Relaxed point defects in Ba3Ga2O6 (Ccce)

Each is one defect in a periodic cell, named by the atoms that it adds and removes. Nearby atoms may have rearranged, and its site needn't be the most stable one. Unless it was free, the lattice is the bulk crystal's, which may come from another functional.

One O vacancy (Ba24Ga16O47), relaxed in r2SCAN:
87
Lattice="0 0 -11.5109 -2.8779 10.7015 5.7555 11.5114 0 -17.2664" pbc="T T T"
O 9.959 1.86 -24.347
Ba 8.584 6.798 -23.219
O 8.714 4.167 -23.064
Ga 8.908 2.318 -22.895
O 7.515 1.743 -21.926
O 10.296 1.922 -21.531
Ga 8.459 8.409 -20.463
Ba 8.493 4.009 -20.275
O 8.558 6.558 -20.289
O 7.587 8.989 -19.014
O 7.099 1.878 -18.932
O 9.895 1.879 -18.645
Ga 8.446 2.338 -17.593
O 8.571 4.199 -17.458
Ba 8.574 6.854 -17.459
Ba 5.785 4.026 -17.086
O 5.751 6.572 -17.146
Ga 5.612 8.419 -16.997
O 7.574 1.761 -16.145
O 7.135 8.882 -16.057
O 10.556 1.772 -15.687
O 4.519 1.899 -15.725
O 4.233 8.77 -15.635
Ga 8.45 8.365 -14.698
Ba 8.494 3.784 -14.451
O 8.516 6.505 -14.546
Ba 8.649 0.03 -14.383
O 2.785 6.522 -14.428
Ba 5.742 10.67 -14.397
Ba 2.687 3.868 -14.296
O 5.658 4.209 -14.322
Ga 5.487 2.347 -14.211
Ba 5.66 6.808 -14.201
O 6.953 1.79 -13.317
O 7.556 8.964 -13.269
O 4.163 1.995 -12.875
O 4.702 8.951 -12.663
Ba 5.806 0.049 -11.579
Ba 2.792 6.74 -11.623
Ga 2.807 2.062 -11.472
O 2.728 4.024 -11.454
Ba 2.97 10.67 -11.513
Ba 5.769 3.764 -11.382
O 5.688 6.48 -11.391
Ga 5.583 8.335 -11.234
O 1.369 8.814 -10.254
O 7.111 8.791 -10.3
O 4.225 8.757 -9.873
O 4.64 1.839 -9.792
Ga 2.69 8.371 -8.887
O 2.788 6.515 -8.706
Ba 2.807 3.878 -8.637
O -0.106 4.191 -8.484
Ba -0.108 6.789 -8.457
Ba 5.666 6.849 -8.451
Ba -0.043 10.695 -8.544
Ga -0.201 2.321 -8.396
O 5.686 4.218 -8.445
Ga 5.573 2.359 -8.331
O 1.345 1.811 -7.621
O 1.793 8.974 -7.461
O 4.252 1.875 -7.007
O -1.1 8.85 -6.936
O 4.687 8.962 -6.917
Ba 0.147 0.011 -5.861
Ba 2.827 6.85 -5.894
Ba 0.176 3.908 -5.654
O 2.98 4.182 -5.74
Ga 3.162 2.323 -5.579
O 0.005 6.522 -5.616
Ga -0.14 8.384 -5.492
O 1.741 1.756 -4.646
O 1.373 8.796 -4.497
O -1.51 8.824 -4.143
Ga 2.712 8.375 -3.127
O -0.154 4.207 -2.787
Ba 0.082 10.681 -2.828
Ga -0.298 2.348 -2.717
Ba -0.094 6.833 -2.718
O 1.137 1.8 -1.759
O 1.839 9.011 -1.704
O -1.032 8.916 -1.16
Ba -0.093 3.869 0.117
O -0.024 6.506 0.134
Ga -0.14 8.36 0.29
O -1.518 8.783 1.619
Ba -2.858 10.668 5.645
